Relaxed surfaces of NHLi4 (I41/a)

Miller indices refer to the conventional cell with roughly a = 4.8 Å, c = 9.8 Å. A slab's termination, or an adsorbate's site, needn't be the most stable one. Unless it was free, the lattice is the bulk crystal's, which may come from another functional.

A (112) slab (8 H, 32 Li and 8 N atoms), relaxed in r2SCAN:
48
Lattice="5.9867 0 0 0 6.833 0 0 0 24.321" pbc="T T F"
Li 2.176 6.476 7.047
Li 5.92 4.387 7.23
Li 2.505 2.338 7.261
Li 5.452 0.811 7.422
H 0.575 2.663 7.771
H 3.578 4.173 7.84
N 3.462 0.868 8.017
N 0.502 6 8.012
Li 4.417 5.962 8.235
Li 4.228 2.595 8.78
Li 1.894 4.683 8.8
Li 1.698 0.556 8.917
Li 0.417 2.928 9.824
Li 0.278 5.606 9.936
Li 4.054 0.814 9.953
Li 3.684 4.309 10.55
H 1.622 0.871 10.799
N 4.653 2.571 10.76
N 1.641 4.272 10.754
H 4.579 5.983 10.764
Li 2.588 2.515 10.99
Li 5.923 1.205 11.599
Li 2.184 6.025 11.55
Li 5.894 3.899 11.692
Li 4.405 6.351 12.629
Li 4.376 2.212 12.722
Li 2.128 4.224 12.771
Li 1.724 0.902 13.331
H 2.69 2.546 13.522
N 5.646 0.846 13.561
H 5.72 4.267 13.557
N 2.671 5.978 13.567
Li 0.628 5.941 13.771
Li 0.258 2.602 14.368
Li 4.034 4.644 14.385
Li 3.895 0.488 14.497
Li 2.614 2.86 15.404
Li 0.084 0.821 15.541
Li 2.418 5.566 15.521
Li 5.881 4.288 16.086
N 0.85 2.549 16.304
N 3.81 4.249 16.309
H 3.737 0.753 16.55
H 0.734 6.076 16.481
Li 4.846 2.606 16.899
Li 1.807 1.078 17.06
Li 4.379 5.862 17.092
Li 2.136 3.773 17.274

A (123) slab (12 H, 48 Li and 12 N atoms), relaxed in r2SCAN:
72
Lattice="5.9867 0 0 -1.9497 10.6266 0 0 0 25.8798" pbc="T T F"
Li 2.226 3.854 7.263
Li 5.346 2.377 7.672
Li 2.16 1.255 7.839
H 0.457 4.208 7.809
N 3.379 2.782 8.277
Li 4.489 4.432 8.503
Li 3.827 10.023 8.507
N 0.415 1.119 8.826
Li 0.664 8.239 8.912
H 1.539 10.069 9.127
Li 4.337 1.273 9.189
Li 1.454 2.797 9.203
Li 0.447 5.569 9.248
Li 3.573 6.941 9.532
H -1.297 8.601 9.488
Li 1.755 0.038 9.95
N 1.605 7.017 10.04
Li 3.742 3.383 10.171
N 4.601 5.312 10.274
Li 2.566 5.36 10.513
Li 2.165 8.861 10.517
Li 0.169 1.242 10.778
Li -0.204 6.887 10.847
H 1.713 3.662 10.927
H 4.372 1.892 11.263
Li -0.084 4.243 11.414
Li -1.583 9.251 11.469
Li 3.568 0.235 11.783
N 1.532 0.233 11.933
Li 2.077 7.34 11.993
Li 2.144 2.143 12.065
Li 4.373 5.519 12.288
N 2.597 9.243 12.448
H -0.511 7.598 12.662
Li 0.534 9.249 12.722
Li 4.347 2.871 12.912
Li 5.814 0.092 12.968
Li 1.69 4.341 13.157
H 2.735 5.992 13.218
N -0.372 4.346 13.432
Li 3.838 8.07 13.592
Li 2.03 0.82 13.815
N 2.643 2.729 13.946
Li 0.148 6.249 13.887
Li 0.607 2.728 14.097
Li 3.808 4.338 14.411
Li 2.309 9.347 14.466
H 5.789 1.071 14.617
Li 2.429 6.702 15.033
H 0.511 9.928 14.953
Li 4.006 1.721 15.102
Li 0.06 4.729 15.363
Li -0.342 8.229 15.367
N 3.61 8.277 15.606
Li -1.517 10.207 15.709
N 0.62 6.572 15.839
Li 2.42 2.925 15.93
Li 4.638 6.649 16.348
H 3.522 4.988 16.392
Li 1.777 8.021 16.632
Li 2.721 0.166 16.677
Li -0.162 1.689 16.691
H 0.685 3.52 16.753
Li 1.561 5.35 16.968
N 3.759 1.844 17.054
Li 4.384 3.566 17.373
Li 3.723 9.157 17.377
N 0.795 0.181 17.602
Li 2.014 1.708 18.041
H 1.768 9.381 18.071
Li 4.815 0.586 18.208
Li -0.001 9.735 18.617

A (100) slab (10 H, 40 Li and 10 N atoms), relaxed in r2SCAN:
60
Lattice="4.8317 0 0 0 9.8322 0 0 0 25.713" pbc="T T F"
Li 4.665 0.357 7.141
Li 2.249 9.476 7.141
Li 2.233 2.527 7.19
Li 4.649 7.306 7.19
N 3.17 1.163 8.033
N 0.755 8.669 8.033
H 1.13 3.614 8.186
H 3.545 6.218 8.186
Li 4.394 2.625 8.816
Li 1.978 7.208 8.816
Li 1.88 0.041 9.161
Li 4.296 9.791 9.161
Li 2.253 4.801 9.289
Li 4.669 5.031 9.289
Li 2.304 2.37 9.533
Li 4.72 7.463 9.533
H 0.968 1.057 10.42
N 3.553 3.661 10.39
N 1.137 6.172 10.39
H 3.384 8.776 10.42
Li 4.506 2.107 11.277
Li 2.091 7.725 11.277
Li 0.195 4.62 11.38
Li 2.611 5.212 11.38
Li 2.154 0.304 11.856
Li 4.57 9.528 11.856
Li 2.619 2.828 12
Li 0.203 7.005 12
N 3.624 1.25 12.856
H 1.208 3.815 12.856
H 3.624 6.017 12.856
N 1.208 8.583 12.856
Li 4.629 2.828 13.713
Li 2.213 7.005 13.713
Li 0.262 0.304 13.857
Li 2.678 9.528 13.857
Li 2.221 4.62 14.333
Li 4.636 5.212 14.333
Li 2.741 2.107 14.436
Li 0.325 7.725 14.436
H 1.448 1.057 15.293
N 3.695 3.661 15.323
N 1.279 6.172 15.323
H 3.864 8.776 15.293
Li 0.112 2.37 16.18
Li 2.528 7.463 16.18
Li 0.163 4.801 16.423
Li 2.578 5.031 16.423
Li 0.536 0.041 16.551
Li 2.952 9.791 16.551
Li 2.854 2.625 16.897
Li 0.438 7.208 16.897
H 1.286 3.614 17.527
H 3.702 6.218 17.527
N 4.077 1.163 17.68
N 1.661 8.669 17.68
Li 0.183 2.527 18.523
Li 2.599 7.306 18.523
Li 2.582 0.357 18.572
Li 0.167 9.476 18.572

A (101) slab (6 H, 24 Li and 6 N atoms), relaxed in r2SCAN:
36
Lattice="4.8317 0 0 -2.4158 5.4776 0 0 0 26.8496" pbc="T T F"
Li 2.173 3.67 7.259
H 1.064 2.196 7.675
Li 2.077 0.589 8.166
Li -0.172 0.614 8.26
Li -0.487 2.883 8.566
N -1.561 4.483 8.559
Li 2.29 2.807 9.408
N 3.387 1.188 9.61
Li -0.201 4.943 9.961
Li 2.202 5.15 10.137
H 1.021 3.525 10.779
Li -0.354 2.135 11.033
Li 2.519 1.307 11.42
H -1.304 5.4 11.689
Li 2.179 3.564 12.401
Li -0.221 4.035 12.621
N 3.602 2.23 12.872
Li 4.59 0.472 12.966
Li 2.658 0.743 13.884
N 1.23 4.463 13.978
Li 0.221 2.658 14.229
Li 2.653 3.129 14.449
H 1.304 1.293 15.16
Li 2.313 5.386 15.43
Li 0.354 4.559 15.817
H -1.021 3.168 16.071
Li 2.63 1.543 16.713
Li 0.201 1.75 16.889
N 3.86 0.027 17.24
Li 2.542 3.886 17.442
N 1.561 2.21 18.291
Li 0.487 3.811 18.284
Li 2.588 0.602 18.59
Li 0.339 0.627 18.684
H -1.064 4.497 19.175
Li 2.659 3.024 19.59
